Relaxed point defects in Cd3Se2S5Mg4 (I-4m2)

Each is one defect in a periodic cell, named by the atoms that it adds and removes. Nearby atoms may have rearranged, and its site needn't be the most stable one. Unless it was free, the lattice is the bulk crystal's, which may come from another functional.

N in place of one Se atom (Cd27Mg36NS45Se17, charge +1), relaxed in r2SCAN:
126
Lattice="12.3974 0 0 0 12.3974 0 6.1987 6.1987 20.2638" pbc="T T T"
Cd 4.144 4.12 0.039
Cd 8.254 4.12 0.033
Cd 4.168 0.044 0.065
Cd 8.222 0.043 0.064
Cd 4.174 8.238 0.071
Cd 8.219 8.238 0.064
Se 4.14 10.339 1.636
Se 8.256 10.337 1.631
Se 12.397 10.257 1.605
Se 4.023 2.09 1.698
Se 8.373 2.089 1.695
Se 4.074 6.18 1.687
Se 8.322 6.18 1.682
N 12.397 3.216 2.045
Se 12.395 5.197 2.026
Cd 1.776 2.359 3.149
Cd 10.618 2.358 3.146
Cd 6.2 2.1 3.25
Cd 6.2 6.202 3.27
Cd 6.2 10.343 3.303
Cd 2.106 10.398 3.289
Cd 10.288 10.399 3.287
Cd 10.308 6.112 3.45
Cd 2.086 6.11 3.454
S 2.005 12.557 4.602
S 10.391 12.557 4.601
S 2.045 8.298 4.734
S 10.35 8.299 4.732
S 6.2 12.433 4.737
S 6.198 4.141 4.775
S 6.198 8.268 4.764
S 2.104 4.108 4.984
S 10.293 4.11 4.978
Mg 12.396 12.45 6.033
Mg 4.078 12.465 6.005
Mg 8.32 12.466 6.007
Mg 4.124 8.282 6.093
Mg 8.273 8.281 6.093
Mg 12.395 8.3 6.112
Mg 4.196 4.124 6.195
Mg 8.201 4.125 6.193
Mg 12.395 4.148 6.233
S 4.11 10.388 7.362
S 8.287 10.388 7.361
S 12.396 10.39 7.393
S 4.148 6.235 7.46
S 8.25 6.236 7.46
S 12.397 6.26 7.479
S 4.15 14.433 7.473
S 8.248 14.435 7.474
S 12.397 14.435 7.484
Mg 6.199 10.371 8.708
Mg 6.199 6.235 8.814
Mg 10.319 6.22 8.797
Mg 14.476 6.22 8.796
Mg 10.328 10.361 8.75
Mg 14.465 10.361 8.75
Mg 6.198 14.424 8.82
Mg 10.322 14.452 8.797
Mg 14.473 14.451 8.796
S 6.198 4.133 10.118
S 10.327 4.135 10.117
S 14.469 4.135 10.115
S 6.198 8.323 10.107
S 10.323 8.302 10.109
S 14.473 8.301 10.11
S 10.324 12.391 10.139
S 14.471 12.391 10.139
S 6.199 12.368 10.152
Mg 12.398 4.12 11.446
Mg 12.398 8.281 11.435
Mg 4.132 4.125 11.456
Mg 8.265 4.125 11.456
Mg 4.136 8.284 11.453
Mg 8.262 8.283 11.451
Mg 4.131 12.385 11.478
Mg 8.266 12.384 11.478
Mg 12.397 12.391 11.455
S 4.134 6.2 12.796
S 8.263 6.2 12.795
S 12.398 6.2 12.767
S 4.125 10.326 12.832
S 8.274 10.324 12.831
S 12.399 10.331 12.804
S 4.134 14.461 12.821
S 8.264 14.461 12.821
S 12.399 14.453 12.806
Mg 6.198 6.175 14.126
Mg 10.344 6.193 14.107
Mg 14.451 6.193 14.111
Mg 6.2 10.312 14.131
Mg 10.348 10.325 14.142
Mg 14.449 10.326 14.144
Mg 10.339 14.44 14.142
Mg 14.458 14.44 14.145
Mg 6.199 14.456 14.149
S 6.199 8.241 15.47
S 10.363 8.247 15.465
S 14.433 8.248 15.467
S 6.2 12.375 15.482
S 10.332 12.379 15.503
S 14.464 12.379 15.507
S 6.2 16.518 15.512
S 10.37 16.525 15.463
S 14.426 16.526 15.464
Cd 8.288 8.261 16.901
Cd 16.509 8.263 16.903
Cd 8.318 16.494 16.928
Cd 16.479 16.5 16.928
Cd 12.397 8.283 17.003
Cd 8.249 12.304 16.963
Cd 16.55 12.307 16.963
Cd 12.396 12.395 16.998
Cd 12.398 16.538 17.015
Se 8.343 6.191 18.591
Se 12.395 6.219 18.648
Se 16.448 6.192 18.595
Se 8.278 10.25 18.631
Se 16.523 10.254 18.631
Se 8.352 14.403 18.592
Se 16.441 14.408 18.591
Se 12.393 14.46 18.645
Se 12.397 10.341 18.656
Cd 6.197 14.692 19.941
Cd 6.199 18.16 19.909
Cd 6.202 9.724 20.106

N in place of one Se atom (Cd27Mg36NS45Se17, charge +3), loosely relaxed in r2SCAN:
126
Lattice="12.3974 0 0 0 12.3974 0 6.1987 6.1987 20.2638" pbc="T T T"
Cd 0.059 0.354 0.022
Cd 8.227 8.3 0.007
Cd 12.319 8.46 0.045
Cd 4.336 12.221 0.021
Cd 8.352 12.358 0.015
Cd 4.239 4.035 0.279
Cd 11.845 4.246 0.325
N 0.931 2.334 0.788
Se 8.454 2.111 1.576
Se 8.234 6.214 1.623
Se 12.399 10.606 1.595
Se 4.371 1.854 1.706
Se 4.115 6.179 1.705
Se 12.372 6.326 1.699
Se 4.127 10.213 1.669
Se 8.25 10.338 1.66
Cd 2.027 2.158 2.902
Cd 6.212 6.216 3.34
Cd 10.25 6.291 3.322
Cd 6.196 10.318 3.329
Cd 10.342 10.345 3.258
Cd 2.038 10.404 3.302
Cd 6.403 2.038 3.365
Cd 2.056 6.23 3.378
Cd 10.001 2.091 3.637
S 2.017 4.051 4.629
S 2.005 12.572 4.595
S 6.227 4.127 4.773
S 10.333 4.223 4.807
S 2.039 8.329 4.754
S 6.199 8.266 4.805
S 10.321 8.329 4.785
S 6.227 12.377 4.805
S 10.327 12.367 4.817
Mg 4.093 4.106 6.045
Mg 4.068 12.458 6.031
Mg 12.434 4.135 6.119
Mg 4.109 8.29 6.119
Mg 12.391 8.298 6.134
Mg 12.443 12.445 6.105
Mg 8.245 4.181 6.19
Mg 8.259 8.289 6.154
Mg 8.25 12.366 6.202
S 4.099 6.181 7.376
S 12.4 6.21 7.418
S 4.095 10.389 7.383
S 12.401 10.377 7.425
S 4.105 14.478 7.413
S 8.269 14.477 7.445
S 12.392 14.486 7.445
S 8.263 6.232 7.48
S 8.26 10.324 7.503
Mg 6.154 6.204 8.77
Mg 10.346 6.206 8.802
Mg 14.462 6.21 8.773
Mg 10.35 10.348 8.807
Mg 6.147 10.352 8.775
Mg 14.461 10.352 8.779
Mg 6.172 14.475 8.771
Mg 10.334 14.475 8.807
Mg 14.459 14.476 8.797
S 6.182 4.141 10.115
S 10.329 4.142 10.139
S 14.457 4.153 10.115
S 6.159 8.275 10.102
S 10.341 8.275 10.129
S 14.456 8.278 10.106
S 6.178 12.413 10.115
S 10.329 12.411 10.14
S 14.456 12.406 10.125
Mg 4.118 4.145 11.447
Mg 8.25 4.14 11.45
Mg 8.243 8.265 11.415
Mg 8.246 12.404 11.44
Mg 12.403 4.148 11.457
Mg 4.112 8.269 11.451
Mg 12.403 8.27 11.456
Mg 4.12 12.4 11.452
Mg 12.399 12.397 11.461
S 4.121 6.207 12.812
S 8.252 6.214 12.806
S 12.393 6.211 12.822
S 4.113 10.332 12.812
S 8.243 10.327 12.791
S 12.384 10.33 12.823
S 4.115 14.472 12.797
S 8.251 14.462 12.819
S 12.422 14.472 12.801
Mg 6.184 6.177 14.11
Mg 10.323 6.195 14.116
Mg 14.457 6.205 14.135
Mg 6.185 10.318 14.095
Mg 10.301 10.308 14.099
Mg 14.451 10.341 14.135
Mg 6.163 14.49 14.097
Mg 10.356 14.479 14.074
Mg 14.469 14.471 14.142
S 6.154 8.263 15.491
S 10.294 8.268 15.525
S 14.43 8.278 15.497
S 6.124 12.385 15.466
S 10.359 12.388 15.453
S 14.451 12.397 15.506
S 6.24 16.525 15.513
S 10.342 16.515 15.479
S 14.508 16.541 15.489
Cd 8.245 12.752 16.656
Cd 8.2 7.907 16.831
Cd 12.43 16.528 16.925
Cd 16.474 8.216 16.953
Cd 12.382 8.253 16.981
Cd 12.402 12.419 16.986
Cd 16.484 12.46 17
Cd 8.313 16.412 16.979
Cd 16.561 16.552 16.966
Se 12.514 6.18 18.602
Se 12.215 10.332 18.626
Se 16.444 10.316 18.608
Se 12.391 14.484 18.607
Se 16.508 14.508 18.649
Se 8.387 6.078 18.691
Se 16.634 6.226 18.663
Se 8.234 14.339 18.697
Se 8.029 9.27 19.67
Cd 14.308 10.403 20.216
Cd 10.38 14.383 20.261

N in place of one Se atom (Cd27Mg36NS45Se17, atomic moments summing to 0.7 μB), relaxed in r2SCAN:
126
Lattice="12.3974 0 0 0 12.3974 0 6.1987 6.1987 20.2638" pbc="T T T"
Cd 4.139 0.005 0.006
Cd 4.091 4.119 0.004
Cd 8.253 4.125 0.006
Cd 4.136 8.263 0.016
Cd 8.256 8.268 0.008
Cd 12.398 8.264 0.013
Cd 0.115 0.343 0.232
Cd 12.286 3.789 0.23
N 12.396 2.067 1.636
Se 12.394 6.111 1.594
Se 4.119 6.192 1.643
Se 8.268 6.199 1.644
Se 4.128 10.333 1.647
Se 8.27 10.333 1.645
Se 12.403 10.416 1.593
Se 4.031 2.06 1.669
Se 8.367 2.062 1.662
Cd 1.734 1.98 3.077
Cd 10.66 2.151 3.077
Cd 6.201 2.065 3.238
Cd 2.04 6.17 3.27
Cd 6.194 6.207 3.269
Cd 10.354 6.214 3.267
Cd 2.044 10.314 3.268
Cd 6.201 10.324 3.276
Cd 10.357 10.357 3.267
S 2.007 4.038 4.673
S 6.192 4.12 4.748
S 10.365 4.108 4.714
S 2.035 12.421 4.713
S 10.393 12.489 4.672
S 2.054 8.246 4.758
S 6.199 8.264 4.784
S 10.344 8.284 4.757
S 6.209 12.411 4.752
Mg 4.086 4.095 6.031
Mg 8.316 12.436 6.034
Mg 8.285 4.109 6.051
Mg 12.399 4.126 6.091
Mg 4.121 8.26 6.097
Mg 8.277 8.27 6.096
Mg 12.398 8.266 6.109
Mg 4.114 12.421 6.051
Mg 12.398 12.405 6.089
S 4.113 6.164 7.403
S 8.277 6.179 7.411
S 12.398 6.19 7.439
S 12.398 10.342 7.438
S 4.121 10.351 7.412
S 8.287 10.366 7.403
S 4.12 14.462 7.429
S 8.28 14.466 7.431
S 12.398 14.464 7.45
Mg 6.194 6.18 8.743
Mg 6.205 10.348 8.743
Mg 10.329 6.187 8.781
Mg 14.465 6.187 8.783
Mg 10.332 10.343 8.783
Mg 14.466 10.342 8.782
Mg 6.199 14.464 8.761
Mg 10.335 14.464 8.794
Mg 14.462 14.464 8.793
S 6.199 4.129 10.115
S 10.334 4.131 10.141
S 14.461 4.13 10.143
S 6.2 8.264 10.077
S 10.333 8.265 10.113
S 14.465 8.264 10.114
S 6.2 12.4 10.113
S 10.336 12.4 10.143
S 14.461 12.4 10.14
Mg 4.143 8.265 11.447
Mg 8.257 8.263 11.445
Mg 4.14 4.129 11.472
Mg 8.259 4.129 11.471
Mg 12.398 4.128 11.494
Mg 12.399 8.265 11.466
Mg 4.14 12.398 11.469
Mg 8.259 12.398 11.47
Mg 12.4 12.401 11.495
S 4.14 6.205 12.804
S 8.261 6.204 12.805
S 12.401 6.205 12.828
S 4.139 10.325 12.805
S 8.258 10.322 12.803
S 12.397 10.324 12.829
S 4.139 14.461 12.825
S 8.261 14.461 12.825
S 12.398 14.463 12.858
Mg 6.202 6.212 14.161
Mg 10.322 6.203 14.162
Mg 14.478 6.204 14.164
Mg 6.198 10.319 14.163
Mg 10.318 10.326 14.162
Mg 14.476 10.328 14.164
Mg 6.201 14.463 14.181
Mg 10.316 14.455 14.192
Mg 14.481 14.469 14.192
S 6.198 8.265 15.515
S 10.315 8.265 15.511
S 14.481 8.265 15.513
S 6.2 12.383 15.506
S 10.297 12.376 15.529
S 14.48 12.387 15.518
S 6.201 16.544 15.503
S 10.315 16.54 15.512
S 14.501 16.549 15.529
Cd 8.261 8.28 17.035
Cd 12.397 8.265 16.989
Cd 16.533 8.251 17.039
Cd 12.391 12.391 16.995
Cd 16.549 12.384 17.031
Cd 8.248 16.544 17.029
Cd 12.402 16.536 16.988
Cd 8.231 12.345 17.057
Cd 16.569 16.588 17.055
Se 12.412 6.202 18.646
Se 12.37 10.323 18.649
Se 8.265 14.454 18.642
Se 12.391 14.467 18.625
Se 16.531 14.477 18.64
Se 8.23 6.211 18.688
Se 8.143 10.29 18.747
Se 16.567 10.318 18.695
Se 16.651 6.243 18.751
Cd 14.496 6.2 20.261

N in place of one Se atom (Cd27Mg36NS45Se17, charge +2, atomic moments summing to 0.7 μB), loosely relaxed in r2SCAN:
126
Lattice="12.3974 0 0 0 12.3974 0 6.1987 6.1987 20.2638" pbc="T T T"
Cd 4.144 4.111 0.027
Cd 8.253 4.11 0.019
Cd 8.226 8.26 0.049
Cd 4.158 0.036 0.053
Cd 8.236 0.037 0.052
Cd 4.166 8.257 0.054
Se 12.397 10.234 1.607
Se 4.143 10.341 1.638
Se 8.251 10.343 1.634
Se 3.984 2.093 1.701
Se 8.409 2.093 1.701
Se 4.046 6.181 1.68
Se 8.351 6.182 1.673
N 12.397 3.261 1.985
Se 12.397 5.14 1.994
Cd 1.795 2.296 3.219
Cd 10.6 2.296 3.216
Cd 6.198 2.1 3.251
Cd 6.202 6.21 3.268
Cd 6.198 10.346 3.305
Cd 2.108 10.393 3.27
Cd 10.286 10.395 3.269
Cd 2.166 6.15 3.523
Cd 10.228 6.151 3.519
S 1.991 12.532 4.623
S 10.402 12.532 4.622
S 6.199 12.439 4.73
S 6.198 4.148 4.761
S 2.04 8.322 4.755
S 6.198 8.268 4.758
S 10.355 8.323 4.753
S 2.075 4.113 4.962
S 10.322 4.114 4.959
Mg 4.089 12.462 6.022
Mg 8.307 12.464 6.025
Mg 4.135 8.294 6.112
Mg 8.262 8.293 6.112
Mg 12.396 8.309 6.147
Mg 12.395 12.44 6.079
Mg 4.194 4.123 6.193
Mg 8.203 4.124 6.192
Mg 12.396 4.159 6.277
S 4.141 6.232 7.444
S 8.258 6.232 7.445
S 4.113 10.394 7.37
S 8.283 10.394 7.37
S 12.396 10.389 7.42
S 12.397 6.266 7.491
S 4.144 14.441 7.462
S 8.254 14.443 7.464
S 12.397 14.442 7.49
Mg 6.198 10.376 8.729
Mg 6.199 6.231 8.808
Mg 10.314 6.224 8.814
Mg 14.481 6.224 8.811
Mg 10.321 10.364 8.772
Mg 14.472 10.363 8.772
Mg 6.198 14.432 8.818
Mg 10.319 14.454 8.812
Mg 14.477 14.454 8.811
S 6.198 4.136 10.111
S 10.325 4.138 10.117
S 14.47 4.138 10.116
S 6.198 8.316 10.101
S 10.321 8.302 10.114
S 14.476 8.3 10.115
S 10.323 12.397 10.143
S 14.472 12.397 10.142
S 6.199 12.38 10.151
Mg 12.398 4.121 11.447
Mg 12.398 8.279 11.439
Mg 4.135 4.126 11.458
Mg 8.262 4.125 11.458
Mg 4.139 8.279 11.457
Mg 8.259 8.279 11.454
Mg 4.133 12.39 11.481
Mg 8.265 12.39 11.482
Mg 12.398 12.393 11.46
S 4.133 6.197 12.798
S 8.264 6.198 12.797
S 12.398 6.198 12.767
S 4.126 10.326 12.827
S 8.272 10.324 12.826
S 12.399 10.331 12.801
S 4.132 14.465 12.824
S 8.266 14.464 12.824
S 12.399 14.457 12.806
Mg 6.199 6.168 14.12
Mg 10.347 6.185 14.105
Mg 14.449 6.187 14.107
Mg 6.2 10.31 14.12
Mg 10.347 10.322 14.131
Mg 14.449 10.324 14.134
Mg 10.341 14.443 14.14
Mg 14.456 14.444 14.143
Mg 6.199 14.46 14.142
S 6.201 8.238 15.461
S 10.371 8.245 15.459
S 14.427 8.246 15.462
S 6.201 12.374 15.473
S 10.339 12.376 15.499
S 14.456 12.377 15.502
S 6.199 16.516 15.516
S 10.373 16.523 15.473
S 14.423 16.525 15.475
Cd 8.292 8.24 16.872
Cd 16.507 8.24 16.872
Cd 8.253 12.314 16.934
Cd 16.546 12.319 16.931
Cd 8.317 16.491 16.92
Cd 16.48 16.499 16.921
Cd 12.398 8.28 16.994
Cd 12.396 12.395 16.992
Cd 12.398 16.541 17.022
Se 8.341 6.191 18.589
Se 16.456 6.196 18.595
Se 8.306 10.242 18.602
Se 16.49 10.248 18.596
Se 8.354 14.397 18.586
Se 16.436 14.399 18.582
Se 12.397 6.23 18.662
Se 12.395 10.339 18.661
Se 12.393 14.453 18.653
Cd 6.196 14.705 19.907
Cd 6.202 18.124 19.899
Cd 6.198 9.74 19.984

N in place of one Se atom (Cd54Mg72NS90Se35, charge -1), relaxed in r2SCAN:
252
Lattice="-12.3974 12.3974 0 -8.2649 -16.5299 0 -2.0662 -2.0662 20.2638" pbc="T T T"
Cd -16.532 -8.25 0.008
Cd -12.396 -8.285 0.007
Cd -8.267 -8.344 0.009
Cd -8.267 -4.155 0.003
Cd -12.412 -4.135 0.002
Cd -4.131 -4.122 0.007
Cd -12.409 -0.005 0.002
Cd -8.255 -0.002 0.003
Cd -16.535 4.115 0.006
Cd -8.252 4.13 0.001
Cd -12.396 4.15 0.007
Cd -12.397 8.341 0.007
Cd -8.268 -16.153 0.324
Cd -8.264 -12.77 0.323
Se -8.262 -10.415 1.618
Se -12.383 -10.349 1.632
Se -16.541 -6.185 1.632
Se -12.398 -6.205 1.633
Se -8.262 -6.238 1.622
Se -4.13 -6.203 1.631
Se -16.624 -2.066 1.645
Se -12.43 -2.069 1.642
Se -8.271 -2.079 1.634
Se -4.121 -2.056 1.631
Se -16.539 2.05 1.633
Se -12.387 2.072 1.635
Se -8.228 2.063 1.642
Se -4.038 2.059 1.646
Se -12.393 6.237 1.623
Se -8.26 6.199 1.634
Se -12.397 10.416 1.612
N -8.265 -14.462 1.67
Cd -9.981 -14.464 3.002
Cd -18.947 -2.067 3.001
Cd -14.542 -2.067 3.246
Cd -6.12 2.065 3.248
Cd -10.302 -10.361 3.274
Cd -6.223 -10.363 3.276
Cd -14.445 -10.336 3.263
Cd -18.624 -6.169 3.272
Cd -14.478 -6.196 3.261
Cd -10.326 -6.21 3.265
Cd -6.198 -6.21 3.267
Cd -10.346 -2.069 3.264
Cd -6.183 -2.066 3.26
Cd -2.036 -2.039 3.271
Cd -14.474 2.061 3.26
Cd -10.31 2.065 3.263
Cd -14.457 6.205 3.265
Cd -10.328 6.207 3.266
S -10.304 -12.467 4.695
S -18.624 -4.064 4.695
S -18.622 -0.07 4.696
S -2.04 0.068 4.694
S -14.463 -8.265 4.766
S -10.33 -8.274 4.764
S -6.198 -8.275 4.764
S -14.473 -4.128 4.762
S -10.335 -4.137 4.768
S -6.201 -4.136 4.765
S -14.472 -0.005 4.762
S -10.331 -0.002 4.769
S -6.191 0.002 4.761
S -14.46 4.133 4.765
S -10.327 4.134 4.766
S -6.189 4.126 4.762
S -14.462 8.272 4.762
S -10.332 8.273 4.762
Mg -12.35 -12.422 6.043
Mg -8.265 -12.412 6.049
Mg -20.663 -4.118 6.049
Mg -16.577 -4.108 6.042
Mg -16.575 -0.025 6.043
Mg -4.087 0.024 6.042
Mg -16.533 -8.256 6.09
Mg -12.394 -8.273 6.092
Mg -8.264 -8.274 6.093
Mg -12.409 -4.133 6.091
Mg -8.266 -4.135 6.096
Mg -4.129 -4.127 6.091
Mg -12.407 -0.003 6.091
Mg -8.255 0.002 6.09
Mg -16.532 4.125 6.092
Mg -12.395 4.133 6.096
Mg -8.254 4.133 6.091
Mg -12.397 8.272 6.092
S -8.265 -14.464 7.436
S -12.386 -10.353 7.418
S -8.264 -10.346 7.426
S -16.541 -6.176 7.417
S -12.401 -6.201 7.44
S -8.266 -6.203 7.442
S -4.133 -6.2 7.438
S -16.54 -2.066 7.432
S -12.4 -2.068 7.445
S -8.263 -2.065 7.441
S -4.121 -2.046 7.415
S -16.542 2.044 7.418
S -12.4 2.064 7.443
S -8.263 2.067 7.443
S -4.123 2.066 7.431
S -12.395 6.201 7.442
S -8.261 6.202 7.438
S -12.396 10.345 7.425
Mg -10.324 -14.464 8.772
Mg -14.45 -10.338 8.768
Mg -10.326 -10.342 8.77
Mg -6.203 -10.343 8.771
Mg -18.6 -6.189 8.77
Mg -14.478 -6.192 8.769
Mg -10.334 -6.204 8.783
Mg -6.198 -6.202 8.782
Mg -18.604 -2.067 8.773
Mg -14.478 -2.068 8.773
Mg -10.33 -2.067 8.782
Mg -6.183 -2.057 8.767
Mg -2.061 -2.056 8.768
Mg -14.479 2.056 8.77
Mg -10.33 2.066 8.783
Mg -6.185 2.068 8.771
Mg -14.465 6.198 8.781
Mg -10.327 6.202 8.782
S -10.33 -12.4 10.128
S -18.594 -8.258 10.123
S -14.465 -8.265 10.116
S -10.329 -8.274 10.125
S -6.199 -8.273 10.123
S -18.598 -4.13 10.128
S -14.47 -4.132 10.129
S -10.33 -4.135 10.13
S -6.192 -4.127 10.118
S -18.599 -0.004 10.13
S -14.469 -0.004 10.129
S -10.328 -0.001 10.132
S -6.194 0.003 10.123
S -2.065 0.002 10.125
S -14.47 4.125 10.122
S -10.329 4.134 10.131
S -6.196 4.132 10.127
S -14.463 8.271 10.117
Mg -12.394 -12.403 11.473
Mg -8.267 -12.403 11.474
Mg -16.529 -8.266 11.472
Mg -12.399 -8.271 11.468
Mg -8.263 -8.27 11.475
Mg -20.664 -4.131 11.472
Mg -16.537 -4.133 11.475
Mg -12.401 -4.134 11.469
Mg -8.257 -4.129 11.47
Mg -4.128 -4.127 11.47
Mg -16.536 -0.005 11.475
Mg -12.4 0 11.469
Mg -8.256 0 11.473
Mg -4.128 0.001 11.471
Mg -16.534 4.129 11.476
Mg -12.401 4.135 11.47
Mg -8.26 4.134 11.477
Mg -12.399 8.273 11.469
S -12.393 -14.467 12.818
S -8.269 -14.467 12.82
S -16.53 -10.33 12.827
S -12.398 -10.335 12.817
S -8.269 -10.336 12.819
S -20.667 -6.196 12.817
S -16.539 -6.2 12.821
S -12.399 -6.202 12.812
S -8.257 -6.196 12.816
S -4.13 -6.195 12.813
S -16.539 -2.069 12.825
S -12.398 -2.067 12.815
S -8.255 -2.065 12.821
S -4.128 -2.064 12.816
S -16.538 2.06 12.822
S -12.397 2.067 12.814
S -8.255 2.065 12.821
S -12.4 6.204 12.813
Mg -10.331 -14.477 14.18
Mg -14.458 -10.345 14.177
Mg -10.333 -10.345 14.174
Mg -6.208 -10.344 14.176
Mg -18.608 -6.194 14.176
Mg -14.467 -6.201 14.161
Mg -10.329 -6.2 14.159
Mg -6.19 -6.186 14.174
Mg -18.608 -2.072 14.178
Mg -14.467 -2.067 14.161
Mg -10.328 -2.065 14.16
Mg -6.186 -2.062 14.176
Mg -2.066 -2.054 14.179
Mg -14.466 2.068 14.161
Mg -10.327 2.068 14.16
Mg -6.187 2.06 14.177
Mg -14.464 6.214 14.171
Mg -10.339 6.213 14.173
S -10.333 -16.53 15.52
S -14.439 -12.41 15.518
S -10.333 -12.409 15.507
S -18.624 -8.254 15.516
S -14.47 -8.267 15.491
S -10.335 -8.266 15.489
S -6.2 -8.264 15.489
S -18.62 -4.133 15.514
S -14.469 -4.133 15.491
S -10.33 -4.133 15.49
S -6.174 -4.122 15.517
S -18.622 -0.011 15.517
S -14.468 0.001 15.491
S -10.329 0.001 15.49
S -6.178 -0.001 15.513
S -14.464 4.136 15.488
S -10.328 4.135 15.49
S -14.465 8.275 15.506
Cd -16.541 -8.258 16.995
Cd -12.402 -8.273 16.996
Cd -8.268 -8.272 16.996
Cd -16.543 -4.129 16.995
Cd -12.401 -4.129 16.993
Cd -8.259 -4.125 16.994
Cd -16.54 0.003 16.996
Cd -12.398 0.006 16.993
Cd -8.256 0.005 16.993
Cd -16.532 4.147 16.996
Cd -12.397 4.148 16.995
Cd -8.259 4.134 16.995
Cd -12.375 -12.457 17.053
Cd -8.29 -12.454 17.051
Cd -20.672 -4.13 17.067
Cd -4.11 -4.069 17.053
Cd -4.127 0.003 17.065
Cd -12.422 8.328 17.052
Se -16.531 -10.327 18.629
Se -12.398 -10.339 18.629
Se -8.268 -10.337 18.629
Se -16.548 -6.195 18.633
Se -12.405 -6.198 18.628
Se -8.267 -6.198 18.627
Se -4.133 -6.185 18.63
Se -16.545 -2.062 18.632
Se -12.397 -2.062 18.633
Se -8.253 -2.061 18.631
Se -16.529 2.075 18.629
Se -12.392 2.073 18.629
Se -8.25 2.069 18.631
Se -12.397 6.211 18.63
Se -12.291 -14.486 18.722
Se -8.371 -14.482 18.72
Se -20.771 -6.173 18.721
Se -4.026 -2.04 18.72
Cd -18.64 -6.171 20.25
Cd -6.158 -2.041 20.248
Cd -14.423 -14.496 20.251
Cd -18.638 -2.095 20.25
